Relaxed structures: Pbcn Rh2O3(100) on R-3c LaAlO3(01-12)

1 cell of Rh2O3(100) on 1 of LaAlO3(01-12), with [010] along [01-1-1]; the film is strained by +3.1% and −0.6% in the plane and −0.8% along its normal. The learned potential PET-MAD placed the film on the substrate, for up to three pairs of terminations. DFT then relaxed up to 6 Å on each side of the interface, with the rest of the substrate held and the rest of the film rigid, and the same atoms of each slab alone.

The strained slab of Pbcn Rh2O3(100) alone (42 O and 28 Rh atoms), relaxed in r2SCAN+rVV10:
70
Lattice="5.3394 0 0 0 5.3496 0 0 0 38.4" pbc="T T F"
O 4.05 1.78 7.383
O 2.992 4.455 7.382
Rh 2.283 2.631 7.718
Rh 4.759 5.306 7.718
O 1.102 1.114 8.365
O 0.6 3.788 8.365
Rh 4.886 2.278 9.17
Rh 2.155 4.953 9.17
O 4.077 0.343 9.531
O 2.965 3.019 9.53
O 1.382 0.372 10.931
O 0.32 3.047 10.931
Rh 2.178 2.269 11.255
Rh 4.864 4.944 11.256
O 3.769 1.089 12.015
O 3.273 3.764 12.016
Rh 4.857 2.587 12.779
Rh 2.186 5.264 12.78
O 1.403 1.829 13.096
O 0.301 4.507 13.098
O 4.072 1.831 14.524
O 2.973 4.508 14.524
Rh 2.188 2.589 14.84
Rh 4.855 5.266 14.842
O 1.099 1.098 15.607
O 0.603 3.772 15.606
Rh 4.851 2.28 16.373
Rh 2.188 4.955 16.373
O 4.071 0.364 16.694
O 2.967 3.036 16.692
O 1.402 0.361 18.116
O 0.295 3.036 18.117
Rh 2.182 2.278 18.436
Rh 4.856 4.955 18.438
O 3.767 1.097 19.202
O 3.273 3.769 19.203
Rh 4.857 2.587 19.968
Rh 2.186 5.264 19.968
O 1.403 1.829 20.285
O 0.301 4.507 20.286
O 4.072 1.831 21.712
O 2.973 4.508 21.712
Rh 2.188 2.589 22.028
Rh 4.855 5.266 22.03
O 1.099 1.098 22.795
O 0.603 3.772 22.794
Rh 4.851 2.28 23.561
Rh 2.188 4.955 23.561
O 4.071 0.364 23.882
O 2.967 3.036 23.88
O 1.402 0.361 25.304
O 0.295 3.036 25.305
Rh 2.182 2.278 25.624
Rh 4.856 4.955 25.626
O 3.761 1.098 26.389
O 3.278 3.771 26.388
Rh 4.865 2.593 27.149
Rh 2.175 5.268 27.149
O 1.391 1.815 27.477
O 0.308 4.493 27.479
O 4.074 1.847 28.888
O 2.963 4.526 28.888
Rh 2.16 2.587 29.248
Rh 4.876 5.263 29.249
O 1.104 1.084 30.071
O 0.592 3.756 30.067
Rh 4.76 2.238 30.709
Rh 2.273 4.911 30.708
O 4.05 0.405 31.04
O 2.985 3.081 31.038
